Relaxed crystal structures

CaHI (P4/nmm), relaxed in r2SCAN+rVV10:
{"group": "P4/nmm", "origin": 2, "cell": {"a": 4.003, "c": 8.794}, "sites": [["Ca", "2c", 0.25, 0.25, 0.1378], ["H", "2a", 0.75, 0.25, 0], ["I", "2c", 0.25, 0.25, 0.6832]]}

CaAlSiH (P3m1), relaxed in r2SCAN+rVV10:
{"group": "P3m1", "cell": {"a": 4.12, "c": 4.685}, "sites": [["Ca", "1a", 0, 0, 0], ["Al", "1c", "2/3", "1/3", 0.5435], ["Si", "1b", "1/3", "2/3", 0.4366], ["H", "1c", "2/3", "1/3", 0.9131]]}

CaMgAsH (P4/nmm), relaxed in r2SCAN+rVV10:
{"group": "P4/nmm", "origin": 2, "cell": {"a": 4.153, "c": 8.408}, "sites": [["Ca", "2c", 0.25, 0.25, 0.1286], ["H", "2a", 0.75, 0.25, 0], ["Mg", "2b", 0.75, 0.25, 0.5], ["As", "2c", 0.25, 0.25, 0.6936]]}

LiCaH3 (Pm-3m), relaxed in r2SCAN+rVV10:
{"group": "Pm-3m", "cell": {"a": 3.6}, "sites": [["Ca", "1b", 0.5, 0.5, 0.5], ["Li", "1a", 0, 0, 0], ["H", "3d", 0.5, 0, 0]]}

LiCaH3 (R-3c), relaxed in r2SCAN+rVV10:
{"group": "R-3c", "cell": {"a": 5.194, "c": 12.379}, "sites": [["Ca", "6a", 0, 0, 0.25], ["Li", "6b", 0, 0, 0], ["H", "18e", 0.5554, 0, 0.25]]}

Ca3AsHCl2 (P4/mmm), relaxed in r2SCAN+rVV10:
{"group": "P4/mmm", "cell": {"a": 5.602, "c": 5.741}, "sites": [["As", "1a", 0, 0, 0], ["Ca", "2f", 0, 0.5, 0], ["Ca", "1b", 0, 0, 0.5], ["H", "1c", 0.5, 0.5, 0], ["Cl", "2e", 0, 0.5, 0.5]]}

Li2SrCaH6 (P4/mmm), relaxed in r2SCAN+rVV10:
{"group": "P4/mmm", "cell": {"a": 3.695, "c": 7.399}, "sites": [["Ca", "1c", 0.5, 0.5, 0], ["Sr", "1d", 0.5, 0.5, 0.5], ["Li", "2g", 0, 0, 0.2412], ["H", "1a", 0, 0, 0], ["H", "1b", 0, 0, 0.5], ["H", "4i", 0, 0.5, 0.2403]]}

Ca2AsH (R-3m), relaxed in r2SCAN:
{"group": "R-3m", "cell": {"a": 4.251, "c": 17.602}, "sites": [["As", "3a", 0, 0, 0], ["H", "3b", 0, 0, 0.5], ["Ca", "6c", 0, 0, 0.2499]]}

Li2BaCaH6 (P4/mmm), relaxed in r2SCAN+rVV10:
{"group": "P4/mmm", "cell": {"a": 3.792, "c": 7.65}, "sites": [["Ca", "1c", 0.5, 0.5, 0], ["Ba", "1d", 0.5, 0.5, 0.5], ["Li", "2g", 0, 0, 0.2303], ["H", "1a", 0, 0, 0], ["H", "1b", 0, 0, 0.5], ["H", "4i", 0, 0.5, 0.2292]]}

Li2SrCaH6 (Fm-3m), relaxed in r2SCAN+rVV10:
{"group": "Fm-3m", "cell": {"a": 7.397}, "sites": [["Ca", "4a", 0, 0, 0], ["Sr", "4b", 0.5, 0.5, 0.5], ["Li", "8c", 0.25, 0.25, 0.25], ["H", "24d", 0, 0.25, 0.25]]}

Li2SrCaH6 (P4/mmm), relaxed in r2SCAN+rVV10:
{"group": "P4/mmm", "cell": {"a": 5.233, "c": 3.692}, "sites": [["Ca", "1b", 0, 0, 0.5], ["Sr", "1d", 0.5, 0.5, 0.5], ["Li", "2f", 0, 0.5, 0], ["H", "2e", 0, 0.5, 0.5], ["H", "4j", 0.2444, 0.2444, 0]]}

Li2SrCaH6 (R32), relaxed in r2SCAN+rVV10:
{"group": "R32", "cell": {"a": 5.272, "c": 12.774}, "sites": [["Ca", "3a", 0, 0, 0], ["Sr", "3b", 0, 0, 0.5], ["Li", "6c", 0, 0, 0.2503], ["H", "9d", 0.5457, 0, 0], ["H", "9e", 0.4768, 0, 0.5]]}
